Relaxed point defects in TlInB2O6 (R-3)

Each is one defect in a periodic cell, named by the atoms that it adds and removes. Nearby atoms may have rearranged, and its site needn't be the most stable one. Unless it was free, the lattice is the bulk crystal's, which may come from another functional.

N in place of one O atom (B16In8NO47Tl8, charge -1), loosely relaxed in r2SCAN:
80
Lattice="-4.9088 -8.5023 0 -9.8177 0 0 -4.9088 -2.8341 -10.5436" pbc="T T T"
Tl -9.818 -11.324 -10.519
Tl -12.268 -7.09 -10.538
Tl -9.829 -2.832 -10.532
B -17.2 -9.893 -9.176
O -13.65 -9.852 -9.212
B -12.273 -9.911 -9.216
O -8.758 -9.833 -9.152
O -11.53 -8.759 -9.236
O -16.451 -8.734 -9.194
O -14.081 -6.876 -9.211
O -9.181 -6.876 -9.246
B -14.718 -5.654 -9.207
B -9.811 -5.654 -9.224
O -11.188 -5.586 -9.231
O -6.272 -5.595 -9.214
O -13.97 -4.497 -9.206
O -9.072 -4.491 -9.22
O -11.65 -2.612 -9.194
O -6.73 -2.635 -9.212
In -14.72 -8.493 -7.92
In -12.258 -4.259 -7.895
In -7.36 -4.239 -7.909
In -9.838 -8.442 -7.849
O -7.945 -5.866 -6.672
O -10.535 -3.941 -6.68
O -8.423 -2.842 -6.652
O -10.46 -10.151 -6.638
O -15.353 -10.073 -6.611
O -8.03 -8.253 -6.622
O -13.044 -8.228 -6.632
O -15.753 -7.134 -6.622
B -12.259 -7.072 -6.583
B -7.311 -7.078 -6.639
O -12.934 -5.847 -6.595
O -5.627 -4.021 -6.635
O -13.341 -2.898 -6.619
B -4.9 -2.855 -6.631
B -9.802 -2.793 -6.645
N -10.865 -7.184 -6.523
Tl -17.176 -9.917 -5.286
Tl -12.247 -9.863 -5.313
Tl -14.716 -5.672 -5.269
Tl -9.872 -5.733 -5.333
O -8.786 -4.259 -4.004
B -7.404 -4.276 -3.972
B -14.718 -8.51 -3.913
B -9.818 -8.527 -3.866
O -6.276 -8.459 -3.907
O -13.986 -7.345 -3.904
O -6.73 -5.48 -3.943
B -12.299 -4.24 -3.882
O -3.861 -4.194 -3.909
O -11.57 -3.066 -3.928
O -6.685 -3.1 -3.941
O -4.272 -1.25 -3.941
O -9.158 -1.222 -3.928
O -11.197 -8.515 -3.804
O -9.098 -7.37 -3.827
O -11.647 -5.436 -3.811
In -9.822 -2.858 -2.682
In -4.945 -2.843 -2.654
In -12.271 -7.08 -2.614
In -7.367 -7.095 -2.633
O -8.443 -5.715 -1.358
O -5.569 -4.462 -1.372
O -8.106 -2.598 -1.369
O -3.198 -2.591 -1.37
O -10.897 -1.48 -1.362
B -2.456 -1.429 -1.357
O -12.92 -8.709 -1.331
O -8.01 -8.712 -1.337
O -10.564 -6.822 -1.298
O -5.651 -6.844 -1.349
O -13.364 -5.733 -1.324
B -9.818 -5.665 -1.338
B -4.918 -5.676 -1.347
O -10.455 -4.442 -1.339
O -6 -1.491 -1.334
B -7.377 -1.43 -1.349
Tl -2.454 -4.236 -0.001

N in place of one O atom (B16In8NO47Tl8, charge +1), loosely relaxed in r2SCAN:
80
Lattice="-4.9088 -8.5023 0 -9.8177 0 0 -4.9088 -2.8341 -10.5436" pbc="T T T"
Tl -12.267 -7.093 -10.539
B -17.172 -9.916 -9.204
O -13.633 -9.886 -9.165
B -12.255 -9.927 -9.186
O -8.728 -9.873 -9.198
O -11.53 -8.759 -9.201
O -16.443 -8.749 -9.196
O -14.061 -6.889 -9.177
O -9.136 -6.88 -9.211
B -14.713 -5.673 -9.184
B -9.793 -5.671 -9.179
O -6.27 -5.628 -9.178
O -13.984 -4.502 -9.2
O -9.085 -4.493 -9.185
O -11.614 -2.63 -9.211
O -6.698 -2.64 -9.187
O -11.174 -5.66 -9.113
In -14.727 -8.514 -7.923
In -9.792 -8.493 -7.933
In -7.349 -4.256 -7.912
In -12.27 -4.217 -7.925
O -15.357 -10.124 -6.625
O -10.467 -10.097 -6.612
O -8.058 -8.268 -6.631
O -13.001 -8.25 -6.584
O -15.776 -7.137 -6.61
B -12.331 -7.055 -6.604
N -10.904 -7.134 -6.571
B -7.338 -7.097 -6.619
O -7.975 -5.877 -6.613
O -12.95 -5.841 -6.648
O -10.567 -3.996 -6.605
O -5.65 -3.978 -6.588
O -13.35 -2.865 -6.628
O -8.437 -2.914 -6.601
B -9.811 -2.843 -6.615
B -4.908 -2.815 -6.612
Tl -9.815 -5.684 -5.252
Tl -7.353 -1.467 -5.252
Tl -12.268 -1.423 -5.259
Tl -4.929 -5.647 -5.243
O -11.18 -8.421 -3.994
B -14.715 -8.506 -3.93
B -9.8 -8.508 -3.924
O -6.274 -8.459 -3.922
O -9.058 -7.355 -3.898
O -13.984 -7.337 -3.941
O -11.644 -5.461 -3.909
O -6.737 -5.49 -3.917
B -7.373 -4.273 -3.908
B -12.275 -4.244 -3.914
O -8.751 -4.215 -3.939
O -3.836 -4.176 -3.938
O -11.539 -3.08 -3.91
O -6.646 -3.107 -3.878
O -9.159 -1.224 -3.922
O -4.276 -1.235 -3.91
In -12.268 -7.085 -2.635
In -7.348 -7.107 -2.608
In -9.818 -2.836 -2.62
In -4.902 -2.844 -2.606
O -12.918 -8.709 -1.366
O -10.545 -6.845 -1.351
O -13.341 -5.716 -1.358
B -9.805 -5.681 -1.351
O -10.443 -4.459 -1.351
O -7.992 -8.71 -1.33
O -5.624 -6.844 -1.342
O -8.43 -5.735 -1.342
B -4.897 -5.674 -1.343
O -5.554 -4.46 -1.341
O -8.093 -2.591 -1.335
O -3.181 -2.589 -1.341
O -10.887 -1.479 -1.34
O -5.987 -1.474 -1.34
B -7.364 -1.423 -1.347
B -2.445 -1.428 -1.338
Tl -9.798 -8.498 -0.014
Tl -12.248 -4.249 -0.023
Tl -9.813 -0.009 -0.007

N in place of one O atom (B16In8NO47Tl8, atomic moments summing to 0.7 μB), loosely relaxed in r2SCAN:
80
Lattice="-4.9088 -8.5023 0 -9.8177 0 0 -4.9088 -2.8341 -10.5436" pbc="T T T"
Tl -12.262 -7.088 -10.533
Tl -14.72 -2.846 -10.538
Tl -9.802 -2.833 -10.539
B -17.171 -9.917 -9.2
O -13.636 -9.875 -9.175
B -12.259 -9.927 -9.193
O -8.729 -9.87 -9.194
O -16.438 -8.753 -9.196
O -11.526 -8.765 -9.215
O -14.071 -6.896 -9.19
O -9.142 -6.882 -9.229
B -14.71 -5.674 -9.187
B -9.795 -5.67 -9.193
O -6.268 -5.618 -9.184
O -13.972 -4.51 -9.202
O -9.079 -4.496 -9.196
O -11.62 -2.635 -9.209
O -6.707 -2.644 -9.189
O -11.175 -5.648 -9.139
In -14.723 -8.513 -7.905
In -9.791 -8.489 -7.93
In -7.358 -4.255 -7.906
In -12.259 -4.23 -7.91
O -12.964 -5.857 -6.666
O -15.368 -10.121 -6.62
O -10.461 -10.104 -6.62
O -8.063 -8.258 -6.618
O -13.033 -8.246 -6.551
O -15.776 -7.14 -6.614
B -12.333 -7.07 -6.607
N -10.883 -7.118 -6.618
B -7.336 -7.087 -6.621
O -7.975 -5.87 -6.625
O -10.555 -3.998 -6.612
O -5.646 -3.984 -6.6
O -13.35 -2.873 -6.63
O -8.44 -2.889 -6.623
B -9.818 -2.84 -6.619
B -4.907 -2.821 -6.617
Tl -9.818 -5.707 -5.254
Tl -4.924 -5.661 -5.252
Tl -12.267 -1.418 -5.26
Tl -7.354 -1.447 -5.257
O -11.182 -8.434 -3.953
B -14.715 -8.502 -3.917
B -9.803 -8.513 -3.904
O -6.274 -8.458 -3.914
O -9.063 -7.359 -3.868
O -13.991 -7.331 -3.915
O -11.634 -5.455 -3.882
O -6.728 -5.482 -3.913
B -7.377 -4.268 -3.916
B -12.278 -4.244 -3.907
O -8.754 -4.219 -3.939
O -3.838 -4.187 -3.933
O -11.547 -3.075 -3.909
O -6.648 -3.099 -3.897
O -9.158 -1.218 -3.912
O -4.273 -1.239 -3.918
In -12.266 -7.086 -2.637
In -7.342 -7.099 -2.618
In -9.813 -2.84 -2.642
In -4.908 -2.847 -2.626
O -12.911 -8.709 -1.356
O -7.991 -8.711 -1.331
O -10.547 -6.836 -1.336
O -5.624 -6.846 -1.337
O -13.34 -5.72 -1.348
B -9.803 -5.677 -1.345
O -8.429 -5.733 -1.339
B -4.897 -5.676 -1.341
O -10.439 -4.453 -1.346
O -5.553 -4.463 -1.347
O -8.092 -2.59 -1.34
O -3.182 -2.592 -1.345
O -10.887 -1.485 -1.344
O -5.981 -1.476 -1.342
B -7.358 -1.424 -1.347
B -2.445 -1.43 -1.342
Tl -12.245 -4.251 -0.006
